Relaxed structures from a DFT study of the reaction O-Hf(NEt2)3* + H2O → O-Hf(NEt2)2(OH)* + HNEt2 (co-reactant's ligand exchange; following O-H* + Hf(NEt2)4 → O-Hf(NEt2)3* + HNEt2; the grafted Hf is bonded to two O of the surface) on hydroxylated monoclinic HfO2(-111), with 2.3 terminal OH and 2.3 bridging OH per nm²

They can include metastable forms and reference structures, such as a clean host or a free molecule. Learned potentials proposed many of the starting structures, and made any amorphous part.

A slab (C8H32Hf37N2O79), relaxed in r2SCAN+rVV10 with the first 45 atoms held:
158
Lattice="11.8704 0 0 -4.9449 11.0328 0 0 0 30" pbc="T T F"
H 5.751 0.775 6.004
H 0.148 4.439 6
H 6.411 8.122 6.001
O 6.536 0.742 6.556
O 0.933 4.409 6.553
O 7.196 8.091 6.554
H 7.313 2.317 6.789
H 1.708 5.995 6.787
H -3.897 9.674 6.787
O 7.827 3.063 7.194
O 2.221 6.74 7.193
O -3.384 10.418 7.194
O 10.59 0.437 7.717
O 4.985 4.115 7.717
O -0.62 7.793 7.717
O 4.18 0.523 7.891
O -1.425 4.201 7.891
O 4.84 7.878 7.891
O 1.743 1.992 8.309
Hf 9.5 2.307 8.263
O 8.008 5.67 8.308
Hf 3.895 5.984 8.263
O 2.403 9.348 8.307
Hf -1.71 9.662 8.263
Hf 6.26 0.164 8.485
O 8.253 0.694 8.528
Hf 3.756 2.563 8.468
Hf 0.655 3.841 8.484
O 2.648 4.372 8.528
Hf -1.849 6.241 8.467
Hf 6.92 7.519 8.484
O -2.957 8.05 8.527
Hf 4.416 9.918 8.467
Hf 0.508 0.409 8.787
Hf 6.774 4.087 8.787
Hf 1.168 7.764 8.787
O 5.817 2.116 9.188
O 0.213 5.793 9.187
O 6.478 9.47 9.187
O -0.556 2.245 9.378
O 5.71 5.923 9.378
O 0.104 9.6 9.378
O 8.502 3.201 9.728
O 2.897 6.879 9.728
O -2.708 10.556 9.728
O 3.7 2.763 10.431
O -1.913 6.45 10.434
O 4.362 10.116 10.434
O 6.608 0.146 10.79
O 1.008 3.821 10.785
O 7.285 7.506 10.801
O 0.209 0.291 10.943
O 6.475 3.98 10.938
O 0.863 7.665 10.946
Hf 5.493 1.974 11.289
Hf -0.123 5.664 11.304
Hf 6.158 9.328 11.294
Hf -0.269 2.275 11.531
Hf 6 5.96 11.544
O 4.218 0.417 11.617
O -1.384 4.082 11.603
O 4.888 7.771 11.611
Hf 0.386 9.642 11.603
O 9.623 1.674 11.666
Hf 8.511 3.488 11.747
O 4.023 5.365 11.668
Hf 2.901 7.182 11.746
O -1.586 9.034 11.705
Hf -2.688 10.843 11.756
Hf 8.358 0.117 11.976
Hf 2.757 3.809 11.963
Hf -2.824 7.452 12.015
O 1.779 1.787 12.348
O 8.037 5.467 12.368
O 2.425 9.16 12.356
O 7.224 1.943 12.506
O 1.634 5.639 12.488
O -3.969 9.302 12.537
O 4.565 3.016 12.835
O 5.21 10.35 12.845
O -1.069 6.639 12.851
O -0.278 2.528 13.558
O 5.984 6.212 13.581
O 0.368 9.939 13.632
O 8.798 3.484 13.894
O 3.224 7.2 13.901
O 2.421 3.696 14.043
O -2.397 10.888 13.979
O -3.158 7.326 14.141
O 3.097 11.029 14.076
Hf 1.467 1.696 14.474
Hf 7.741 5.341 14.502
Hf 2.097 9.049 14.492
O 5.606 1.429 14.838
Hf 7.6 1.92 14.804
Hf 4.506 3.267 14.783
O -0.001 5.041 14.755
Hf 1.988 5.614 14.777
O 6.258 8.749 14.762
Hf -3.647 9.294 14.774
Hf 5.14 10.564 14.802
Hf -1.092 6.816 14.894
O 0.916 7.439 14.893
O 0.231 0.098 14.994
Hf -1.27 3.438 15.025
O 6.525 3.78 15.024
Hf 4.992 7.152 15.029
Hf -0.623 10.935 15.21
O 9.684 1.561 15.414
O 4.054 5.265 15.424
O -1.519 8.928 15.428
O 3.258 1.78 15.488
O 9.502 5.228 15.559
O 3.921 9.019 15.565
O 0.424 2.708 16.094
O 6.684 6.387 16.111
O 1.135 10.047 16.11
H 0.937 3.472 16.468
H 7.199 7.115 16.515
H 1.683 10.773 16.507
O 7.412 1.284 16.739
O 1.697 5.039 16.729
O -3.739 8.784 16.779
O -0.886 7.063 17.047
H 1.579 0.264 17.105
H 8.254 1.238 17.198
H 2.512 4.992 17.237
Hf -1.978 8.755 17.534
H 2.508 1.633 17.627
H 5.248 2.077 17.577
H -0.731 6.314 17.629
N -1.347 10.845 17.553
C 2.34 0.575 17.826
H 0.608 10.709 18.302
C 4.639 0.224 18.531
C 4.937 1.718 18.559
H 7.972 5.94 18.685
H 4.084 2.303 18.908
H 0.496 8.035 19.01
C 1.754 0.42 19.226
H 5.773 1.907 19.234
H 0.785 0.923 19.252
N -2.217 8.005 19.442
H 7.591 8.319 19.38
H -3.342 10.409 19.512
H -0.611 10.945 19.538
C 7.904 6.229 19.738
H -1.098 6.269 19.938
C 8.308 7.691 19.92
H 2.387 0.878 19.988
H 6.873 6.072 20.064
C 0.179 7.994 20.058
C -1.183 7.336 20.215
H 8.541 5.56 20.318
H 0.163 9.011 20.451
H 0.944 7.43 20.595
H 8.224 7.964 20.984
H -1.461 7.338 21.28

A slab (C8H32Hf37N2O79), relaxed in r2SCAN+rVV10 with the first 45 atoms held:
158
Lattice="11.8704 0 0 -4.9449 11.0328 0 0 0 30" pbc="T T F"
H 5.751 0.775 6.004
H 0.148 4.439 6
H 6.411 8.122 6.001
O 6.536 0.742 6.556
O 0.933 4.409 6.553
O 7.196 8.091 6.554
H 7.313 2.317 6.789
H 1.708 5.995 6.787
H -3.897 9.674 6.787
O 7.827 3.063 7.194
O 2.221 6.74 7.193
O -3.384 10.418 7.194
O 10.59 0.437 7.717
O 4.985 4.115 7.717
O -0.62 7.793 7.717
O 4.18 0.523 7.891
O -1.425 4.201 7.891
O 4.84 7.878 7.891
O 1.743 1.992 8.309
Hf 9.5 2.307 8.263
O 8.008 5.67 8.308
Hf 3.895 5.984 8.263
O 2.403 9.348 8.307
Hf -1.71 9.662 8.263
Hf 6.26 0.164 8.485
O 8.253 0.694 8.528
Hf 3.756 2.563 8.468
Hf 0.655 3.841 8.484
O 2.648 4.372 8.528
Hf -1.849 6.241 8.467
Hf 6.92 7.519 8.484
O -2.957 8.05 8.527
Hf 4.416 9.918 8.467
Hf 0.508 0.409 8.787
Hf 6.774 4.087 8.787
Hf 1.168 7.764 8.787
O 5.817 2.116 9.188
O 0.213 5.793 9.187
O 6.478 9.47 9.187
O -0.556 2.245 9.378
O 5.71 5.923 9.378
O 0.104 9.6 9.378
O 8.502 3.201 9.728
O 2.897 6.879 9.728
O -2.708 10.556 9.728
O 3.7 2.763 10.431
O -1.913 6.45 10.434
O 4.362 10.116 10.434
O 6.608 0.146 10.79
O 1.007 3.822 10.785
O 7.285 7.506 10.801
O 0.209 0.291 10.942
O 6.475 3.981 10.938
O 0.864 7.665 10.946
Hf 5.493 1.974 11.289
Hf -0.123 5.664 11.305
Hf 6.158 9.328 11.294
Hf -0.269 2.275 11.53
Hf 6 5.96 11.544
O 4.219 0.416 11.617
O -1.385 4.082 11.602
O 4.888 7.771 11.612
Hf 0.386 9.641 11.603
O 9.622 1.674 11.666
Hf 8.511 3.488 11.747
O 4.023 5.366 11.668
Hf 2.901 7.182 11.746
O -1.586 9.034 11.704
Hf -2.688 10.843 11.756
Hf 8.358 0.117 11.976
Hf 2.757 3.809 11.963
Hf -2.824 7.452 12.016
O 1.779 1.788 12.347
O 8.037 5.467 12.368
O 2.425 9.159 12.357
O 7.224 1.943 12.506
O 1.633 5.639 12.489
O -3.969 9.302 12.537
O 4.566 3.017 12.834
O 5.211 10.351 12.844
O -1.069 6.641 12.853
O -0.279 2.528 13.556
O 5.985 6.213 13.58
O 0.368 9.935 13.633
O 8.798 3.484 13.893
O 3.22 7.2 13.903
O 2.421 3.696 14.041
O -2.397 10.888 13.976
O -3.156 7.326 14.143
O 3.097 11.028 14.076
Hf 1.466 1.696 14.474
Hf 7.741 5.34 14.502
Hf 2.096 9.048 14.495
O 5.606 1.429 14.837
Hf 7.599 1.92 14.802
Hf 4.506 3.266 14.782
O -0.002 5.043 14.756
Hf 1.987 5.612 14.78
O 6.259 8.749 14.761
Hf -3.645 9.294 14.773
Hf 5.141 10.563 14.802
Hf -1.092 6.819 14.897
O 0.914 7.439 14.91
O 0.232 0.097 14.995
Hf -1.27 3.436 15.024
O 6.525 3.78 15.023
Hf 4.992 7.152 15.029
Hf -0.624 10.933 15.212
O 9.684 1.56 15.413
O 4.056 5.265 15.422
O -1.518 8.934 15.433
O 3.257 1.779 15.485
O 9.502 5.224 15.56
O 3.921 9.019 15.564
O 0.424 2.707 16.091
O 6.684 6.388 16.111
O 1.137 10.051 16.109
H 0.939 3.471 16.466
H 7.199 7.117 16.512
H 1.686 10.78 16.502
O 7.413 1.284 16.738
O 1.704 5.017 16.725
O -3.741 8.782 16.777
H 1.562 0.246 17.147
O -0.931 7.048 17.059
H 8.257 1.236 17.194
H 2.52 4.968 17.232
H 2.502 1.636 17.586
H 5.245 2.089 17.553
H -0.905 6.273 17.625
Hf -1.991 8.758 17.55
N -1.35 10.85 17.558
C 2.34 0.589 17.835
H 0.615 10.737 18.284
C 4.643 0.243 18.523
C 4.933 1.739 18.538
H 7.803 6.06 18.829
H 4.077 2.324 18.879
H 5.767 1.938 19.212
C 1.791 0.502 19.256
H 0.82 1.001 19.279
H 0.319 7.111 19.345
H 7.49 8.469 19.285
N -2.321 8.139 19.489
H -0.593 10.969 19.536
H 0.303 8.856 19.62
H -3.289 10.506 19.596
C 7.759 6.425 19.859
C 8.171 7.894 19.921
H 2.438 1.006 19.975
C 0.078 7.886 20.074
H 6.735 6.294 20.217
H 8.407 5.796 20.472
C -1.368 7.813 20.537
H -1.557 6.806 20.94
H 0.755 7.767 20.921
H 8.036 8.277 20.945
H -1.512 8.503 21.385

A slab (C8H32Hf37N2O79), relaxed in r2SCAN+rVV10 with the first 45 atoms held:
158
Lattice="11.8704 0 0 -4.9449 11.0328 0 0 0 30" pbc="T T F"
H 5.751 0.775 6.004
H 0.148 4.439 6
H 6.411 8.122 6.001
O 6.536 0.742 6.556
O 0.933 4.409 6.553
O 7.196 8.091 6.554
H 7.313 2.317 6.789
H 1.708 5.995 6.787
H -3.897 9.674 6.787
O 7.827 3.063 7.194
O 2.221 6.74 7.193
O -3.384 10.418 7.194
O 10.59 0.437 7.717
O 4.985 4.115 7.717
O -0.62 7.793 7.717
O 4.18 0.523 7.891
O -1.425 4.201 7.891
O 4.84 7.878 7.891
O 1.743 1.992 8.309
Hf 9.5 2.307 8.263
O 8.008 5.67 8.308
Hf 3.895 5.984 8.263
O 2.403 9.348 8.307
Hf -1.71 9.662 8.263
Hf 6.26 0.164 8.485
O 8.253 0.694 8.528
Hf 3.756 2.563 8.468
Hf 0.655 3.841 8.484
O 2.648 4.372 8.528
Hf -1.849 6.241 8.467
Hf 6.92 7.519 8.484
O -2.957 8.05 8.527
Hf 4.416 9.918 8.467
Hf 0.508 0.409 8.787
Hf 6.774 4.087 8.787
Hf 1.168 7.764 8.787
O 5.817 2.116 9.188
O 0.213 5.793 9.187
O 6.478 9.47 9.187
O -0.556 2.245 9.378
O 5.71 5.923 9.378
O 0.104 9.6 9.378
O 8.502 3.201 9.728
O 2.897 6.879 9.728
O -2.708 10.556 9.728
O 3.699 2.762 10.431
O -1.912 6.449 10.434
O 4.362 10.118 10.434
O 6.608 0.146 10.79
O 1.008 3.821 10.785
O 7.285 7.506 10.801
O 0.209 0.292 10.942
O 6.474 3.981 10.937
O 0.864 7.664 10.946
Hf 5.493 1.974 11.289
Hf -0.123 5.663 11.305
Hf 6.157 9.329 11.294
Hf -0.268 2.275 11.533
Hf 6.001 5.96 11.544
O 4.219 0.416 11.616
O -1.384 4.082 11.604
O 4.888 7.771 11.609
Hf 0.385 9.641 11.602
O 9.623 1.675 11.667
Hf 8.511 3.489 11.747
O 4.024 5.364 11.668
Hf 2.902 7.18 11.745
O -1.587 9.034 11.702
Hf -2.688 10.844 11.755
Hf 8.358 0.119 11.977
Hf 2.758 3.807 11.964
Hf -2.825 7.452 12.015
O 1.779 1.786 12.35
O 8.038 5.467 12.366
O 2.426 9.16 12.354
O 7.225 1.945 12.504
O 1.635 5.637 12.49
O -3.969 9.305 12.533
O 4.563 3.013 12.834
O 5.209 10.352 12.844
O -1.068 6.641 12.854
O -0.278 2.527 13.56
O 5.987 6.215 13.58
O 0.363 9.929 13.633
O 8.798 3.486 13.896
O 3.226 7.2 13.899
O 2.423 3.69 14.046
O -2.392 10.889 13.98
O -3.162 7.325 14.139
O 3.096 11.031 14.078
Hf 1.471 1.697 14.479
Hf 7.743 5.342 14.5
Hf 2.102 9.046 14.485
O 5.603 1.423 14.831
Hf 7.595 1.924 14.807
Hf 4.507 3.261 14.783
O 0.001 5.039 14.756
Hf 1.989 5.612 14.778
O 6.257 8.75 14.757
Hf -3.646 9.298 14.771
Hf 5.14 10.565 14.802
Hf -1.089 6.818 14.896
O 0.921 7.437 14.896
O 0.231 0.102 14.986
Hf -1.269 3.436 15.026
O 6.521 3.783 15.012
Hf 4.993 7.153 15.028
Hf -0.625 10.922 15.213
O 9.677 1.56 15.419
O 4.054 5.264 15.421
O -1.524 8.912 15.428
O 3.263 1.774 15.506
O 9.505 5.231 15.562
O 3.921 9.018 15.564
O 0.425 2.706 16.095
O 6.683 6.387 16.113
O 1.147 10.052 16.095
H 0.938 3.47 16.47
H 7.196 7.112 16.522
H 1.691 10.766 16.509
O 1.696 5.027 16.726
O 7.388 1.346 16.757
O -3.749 8.828 16.771
H 1.64 0.47 17.105
O -0.867 7.064 17.064
H 8.225 1.311 17.229
H 2.509 4.975 17.237
Hf -2.003 8.726 17.548
H -0.739 6.295 17.625
N -1.355 10.806 17.564
H 2.69 1.674 17.806
C 2.402 0.622 17.874
H 5.459 0.777 17.86
C 4.728 0.193 18.429
H 0.79 9.305 18.369
H 7.625 5.873 18.854
C 0.466 10.049 19.104
C 1.753 0.35 19.226
H 4.35 0.868 19.203
H 7.399 8.342 19.206
H -3.646 10.391 19.272
H 0.961 1.083 19.396
N -2.451 7.906 19.386
H 1.361 10.371 19.642
H -0.48 7.332 19.731
H -0.208 9.581 19.827
C 7.537 6.308 19.852
C 8.046 7.748 19.858
H 2.465 0.425 20.051
H -1.646 6.078 20.099
H 6.485 6.282 20.144
C -1.471 7.164 20.17
H 8.085 5.675 20.552
H 7.931 8.171 20.867
C -1.415 7.554 21.644
H -1.276 8.632 21.754
H -0.586 7.046 22.141
H -2.332 7.28 22.168

A slab (C8H32Hf37N2O79), relaxed in r2SCAN+rVV10 with the first 45 atoms held:
158
Lattice="11.8704 0 0 -4.9449 11.0328 0 0 0 30" pbc="T T F"
H 5.751 0.775 6.004
H 0.148 4.439 6
H 6.411 8.122 6.001
O 6.536 0.742 6.556
O 0.933 4.409 6.553
O 7.196 8.091 6.554
H 7.313 2.317 6.789
H 1.708 5.995 6.787
H -3.897 9.674 6.787
O 7.827 3.063 7.194
O 2.221 6.74 7.193
O -3.384 10.418 7.194
O 10.59 0.437 7.717
O 4.985 4.115 7.717
O -0.62 7.793 7.717
O 4.18 0.523 7.891
O -1.425 4.201 7.891
O 4.84 7.878 7.891
O 1.743 1.992 8.309
Hf 9.5 2.307 8.263
O 8.008 5.67 8.308
Hf 3.895 5.984 8.263
O 2.403 9.348 8.307
Hf -1.71 9.662 8.263
Hf 6.26 0.164 8.485
O 8.253 0.694 8.528
Hf 3.756 2.563 8.468
Hf 0.655 3.841 8.484
O 2.648 4.372 8.528
Hf -1.849 6.241 8.467
Hf 6.92 7.519 8.484
O -2.957 8.05 8.527
Hf 4.416 9.918 8.467
Hf 0.508 0.409 8.787
Hf 6.774 4.087 8.787
Hf 1.168 7.764 8.787
O 5.817 2.116 9.188
O 0.213 5.793 9.187
O 6.478 9.47 9.187
O -0.556 2.245 9.378
O 5.71 5.923 9.378
O 0.104 9.6 9.378
O 8.502 3.201 9.728
O 2.897 6.879 9.728
O -2.708 10.556 9.728
O 3.7 2.764 10.431
O -1.912 6.448 10.433
O 4.362 10.117 10.434
O 6.608 0.148 10.789
O 1.008 3.821 10.786
O 7.284 7.506 10.8
O 0.209 0.292 10.942
O 6.474 3.979 10.938
O 0.864 7.664 10.946
Hf 5.493 1.975 11.289
Hf -0.122 5.663 11.304
Hf 6.158 9.329 11.294
Hf -0.269 2.275 11.533
Hf 6 5.96 11.544
O 4.218 0.417 11.613
O -1.384 4.082 11.605
O 4.888 7.771 11.61
Hf 0.386 9.642 11.601
O 9.622 1.676 11.666
Hf 8.511 3.489 11.747
O 4.023 5.364 11.668
Hf 2.902 7.181 11.746
O -1.585 9.035 11.704
Hf -2.687 10.844 11.756
Hf 8.358 0.118 11.976
Hf 2.757 3.807 11.966
Hf -2.825 7.452 12.013
O 1.778 1.788 12.35
O 8.036 5.467 12.366
O 2.426 9.16 12.354
O 7.224 1.944 12.507
O 1.635 5.637 12.489
O -3.969 9.303 12.533
O 4.563 3.013 12.838
O -1.067 6.641 12.85
O 5.212 10.354 12.843
O -0.279 2.526 13.562
O 5.981 6.208 13.581
O 0.369 9.944 13.63
O 8.797 3.487 13.896
O 3.227 7.201 13.9
O 2.42 3.691 14.049
O -2.397 10.892 13.975
O -3.159 7.323 14.131
O 3.098 11.029 14.075
Hf 1.468 1.694 14.479
Hf 7.739 5.343 14.502
Hf 2.102 9.05 14.488
O 5.603 1.426 14.84
Hf 7.597 1.922 14.802
Hf 4.504 3.263 14.787
O -0.002 5.043 14.755
Hf 1.987 5.617 14.775
O 6.254 8.748 14.751
Hf -3.647 9.29 14.772
Hf 5.142 10.564 14.802
Hf -1.092 6.821 14.89
O 0.917 7.441 14.877
O 0.234 0.096 15.005
Hf -1.272 3.44 15.027
O 6.522 3.78 15.025
Hf 4.994 7.151 15.031
Hf -0.623 10.923 15.207
O 9.683 1.563 15.415
O 4.048 5.262 15.427
O -1.529 8.929 15.418
O 3.258 1.772 15.503
O 9.502 5.236 15.558
O 3.921 9.02 15.565
O 0.425 2.711 16.098
O 6.684 6.391 16.11
O 1.139 10.048 16.104
H 0.932 3.474 16.475
H 7.198 7.133 16.499
H 1.685 10.777 16.499
O 7.41 1.284 16.737
O 1.675 5.084 16.739
O -3.742 8.73 16.753
O -0.84 7.081 17.047
H 1.598 0.309 17.129
H 8.254 1.238 17.194
H 2.486 5.043 17.253
Hf -1.985 8.727 17.55
H -0.451 6.392 17.594
N -1.357 10.791 17.577
H 2.588 1.625 17.683
H 5.292 1.949 17.724
C 2.365 0.574 17.862
H 0.595 10.529 18.295
H 8.675 6.528 18.394
C 4.65 0.061 18.575
C 5 1.539 18.692
H 4.176 2.124 19.103
H 6.818 7.949 19.198
C 1.759 0.416 19.252
H 0.853 1.024 19.302
H 5.86 1.658 19.354
C 8.699 6.926 19.423
N -2.305 8.109 19.478
H -3.46 10.414 19.474
H -0.597 10.733 19.567
H 6.66 6.294 19.817
C 7.265 7.203 19.859
H 2.432 0.765 20.037
H -2.739 6.11 20.022
H 0.299 7.979 20.382
C -1.786 8.377 20.806
H 7.232 7.588 20.88
H -1.632 9.455 20.925
H -0.591 6.571 20.969
C -0.472 7.65 21.084
H -2.527 8.099 21.567
H -0.116 7.844 22.099

A slab (C8H32Hf37N2O79), relaxed in r2SCAN+rVV10 with the first 45 atoms held:
158
Lattice="11.8704 0 0 -4.9449 11.0328 0 0 0 30" pbc="T T F"
H 5.751 0.775 6.004
H 0.148 4.439 6
H 6.411 8.122 6.001
O 6.536 0.742 6.556
O 0.933 4.409 6.553
O 7.196 8.091 6.554
H 7.313 2.317 6.789
H 1.708 5.995 6.787
H -3.897 9.674 6.787
O 7.827 3.063 7.194
O 2.221 6.74 7.193
O -3.384 10.418 7.194
O 10.59 0.437 7.717
O 4.985 4.115 7.717
O -0.62 7.793 7.717
O 4.18 0.523 7.891
O -1.425 4.201 7.891
O 4.84 7.878 7.891
O 1.743 1.992 8.309
Hf 9.5 2.307 8.263
O 8.008 5.67 8.308
Hf 3.895 5.984 8.263
O 2.403 9.348 8.307
Hf -1.71 9.662 8.263
Hf 6.26 0.164 8.485
O 8.253 0.694 8.528
Hf 3.756 2.563 8.468
Hf 0.655 3.841 8.484
O 2.648 4.372 8.528
Hf -1.849 6.241 8.467
Hf 6.92 7.519 8.484
O -2.957 8.05 8.527
Hf 4.416 9.918 8.467
Hf 0.508 0.409 8.787
Hf 6.774 4.087 8.787
Hf 1.168 7.764 8.787
O 5.817 2.116 9.188
O 0.213 5.793 9.187
O 6.478 9.47 9.187
O -0.556 2.245 9.378
O 5.71 5.923 9.378
O 0.104 9.6 9.378
O 8.502 3.201 9.728
O 2.897 6.879 9.728
O -2.708 10.556 9.728
O 3.7 2.766 10.432
O -1.914 6.446 10.431
O 4.364 10.119 10.435
O 6.609 0.148 10.79
O 1.008 3.819 10.786
O 7.284 7.507 10.799
O 0.21 0.293 10.943
O 6.472 3.979 10.937
O 0.864 7.665 10.945
Hf 5.492 1.975 11.29
Hf -0.122 5.662 11.3
Hf 6.159 9.329 11.295
Hf -0.269 2.275 11.535
Hf 5.999 5.96 11.544
O 4.217 0.417 11.61
O -1.384 4.081 11.606
O 4.889 7.771 11.607
Hf 0.385 9.643 11.601
O 9.623 1.674 11.668
Hf 8.51 3.488 11.747
O 4.024 5.363 11.669
Hf 2.903 7.182 11.745
O -1.587 9.035 11.704
Hf -2.689 10.844 11.757
Hf 8.359 0.118 11.976
Hf 2.757 3.807 11.968
Hf -2.828 7.454 12.009
O 1.779 1.789 12.354
O 8.032 5.465 12.364
O 2.429 9.16 12.351
O 7.223 1.944 12.507
O 1.636 5.637 12.486
O -3.97 9.304 12.539
O 4.561 3.012 12.84
O -1.07 6.64 12.839
O 5.214 10.349 12.849
O -0.28 2.523 13.566
O 5.978 6.213 13.583
O 0.376 9.955 13.625
O 8.797 3.484 13.895
O 3.233 7.2 13.899
O -2.399 10.893 13.978
O 2.418 3.696 14.055
O -3.165 7.323 14.125
O 3.101 11.031 14.075
Hf 1.469 1.693 14.479
Hf 7.737 5.341 14.499
Hf 2.103 9.053 14.483
O 0.001 5.041 14.746
O 5.604 1.426 14.847
Hf 7.598 1.919 14.807
Hf 4.504 3.263 14.79
Hf 1.989 5.625 14.769
O 0.914 7.446 14.839
O 6.263 8.749 14.783
Hf -3.636 9.285 14.784
Hf 5.145 10.565 14.807
Hf -1.094 6.823 14.872
O 0.238 0.094 15.013
Hf -1.274 3.447 15.025
O 6.521 3.778 15.022
Hf 4.995 7.152 15.037
Hf -0.624 10.923 15.211
O 9.686 1.565 15.417
O 4.037 5.262 15.438
O -1.521 8.92 15.39
O 3.257 1.775 15.499
O 9.501 5.242 15.545
O 3.921 9.019 15.563
O 0.425 2.718 16.105
O 6.683 6.38 16.111
O 1.138 10.037 16.106
H 0.918 3.475 16.493
H 7.207 7.1 16.52
H 1.683 10.764 16.504
O 7.413 1.275 16.739
O 1.633 5.225 16.765
O -3.686 8.709 16.776
O -0.766 7.05 17.025
H 1.585 0.241 17.108
H 8.256 1.233 17.198
H 2.436 5.192 17.294
H -0.091 6.46 17.391
Hf -1.928 8.672 17.543
H 2.548 1.589 17.63
H 5.254 1.991 17.641
N -1.351 10.781 17.553
C 2.351 0.537 17.829
H 0.6 10.603 18.302
C 4.636 0.119 18.548
C 4.952 1.608 18.617
H 4.111 2.191 18.993
H 7.324 6.906 19.125
C 1.756 0.404 19.227
H 7.057 8.645 19.205
H 0.826 0.976 19.256
H 5.798 1.767 19.287
H -0.047 8.378 19.372
N -2.128 8.158 19.515
H -3.416 10.404 19.492
H -0.62 10.814 19.545
H -0.539 5.91 19.588
C 7.321 7.767 19.797
H 2.416 0.807 19.996
C -0.795 8.002 20.093
C -0.413 6.567 20.451
H 6.544 7.614 20.548
C -3.195 7.925 20.467
H 0.627 6.517 20.778
H -0.682 8.649 20.977
H -2.994 7.021 21.056
H -3.235 8.755 21.195
H -1.032 6.177 21.26
